Relaxed structures: Pnnm NiSb2(101) on R-3c TeO3(12-32)

3 cells of NiSb2(101) on 2 of TeO3(12-32), with [1-1-1] along [3-2-1-1]; the film is strained by −0.7% and −4.3% in the plane and +2.3% along its normal. The learned potential PET-MAD placed the film on the substrate, for up to three pairs of terminations. DFT then relaxed up to 6 Å on each side of the interface, with the rest of the substrate held and the rest of the film rigid, and the same atoms of each slab alone.

The strained slab of Pnnm NiSb2(101) alone (24 Ni and 48 Sb atoms), relaxed in r2SCAN+rVV10:
72
Lattice="2.9277 8.1217 0 -11.3115 8.1217 0 0 0 24" pbc="T T F"
Sb 0.32 2.126 6.636
Sb -5.936 7.344 6.64
Sb -2.475 7.54 6.636
Sb -0.214 10.051 6.64
Sb -8.731 12.758 6.64
Sb -5.269 12.955 6.636
Ni 0.242 4.451 7.468
Ni -4.067 5.893 7.475
Ni -8.275 7.158 7.468
Ni 1.656 8.6 7.475
Ni -2.552 9.866 7.468
Ni -6.861 11.307 7.475
Sb -5.757 4.149 7.933
Sb -2.227 4.265 7.944
Sb -0.035 6.856 7.933
Sb -8.551 9.564 7.933
Sb -5.021 9.679 7.944
Sb -7.816 15.094 7.944
Sb -1.489 1.328 9.743
Sb -4.284 6.742 9.743
Sb -7.078 12.157 9.743
Sb 0.772 3.842 9.762
Sb -7.745 6.55 9.762
Sb -2.023 9.257 9.762
Ni -1.673 3.67 10.437
Ni -5.926 4.992 10.43
Ni -0.204 7.699 10.43
Ni -4.468 9.084 10.437
Ni -8.721 10.406 10.43
Ni -7.263 14.499 10.437
Sb -4.103 3.455 11.164
Sb -1.903 6.011 11.16
Sb 1.619 6.162 11.164
Sb -10.42 8.718 11.16
Sb -6.897 8.869 11.164
Sb -4.697 11.425 11.16
Sb -1.23 2.946 12.84
Sb -6.242 5.811 12.831
Sb -4.024 8.361 12.84
Sb -0.52 8.518 12.831
Sb -9.037 11.225 12.831
Sb -6.819 13.775 12.84
Ni -3.658 2.739 13.581
Ni -2.201 6.821 13.579
Ni -6.452 8.153 13.581
Ni -10.718 9.529 13.579
Ni -4.996 12.236 13.579
Ni -9.247 13.568 13.581
Sb -3.868 5.096 14.246
Sb -0.377 5.264 14.234
Sb 1.854 7.803 14.246
Sb -8.894 7.971 14.234
Sb -6.663 10.511 14.246
Sb -3.171 10.678 14.234
Sb 0.394 2.201 16.084
Sb -5.953 7.535 16.091
Sb -2.4 7.615 16.084
Sb -0.231 10.242 16.091
Sb -8.748 12.95 16.091
Sb -5.195 13.029 16.084
Ni 0.075 4.616 16.544
Ni -4.13 5.876 16.548
Ni -8.442 7.323 16.544
Ni 1.592 8.583 16.548
Ni -2.72 10.03 16.544
Ni -6.925 11.29 16.548
Sb -2.264 4.473 17.448
Sb -5.059 9.887 17.448
Sb -7.854 15.302 17.448
Sb -5.708 4.206 17.465
Sb 0.014 6.913 17.465
Sb -8.503 9.62 17.465
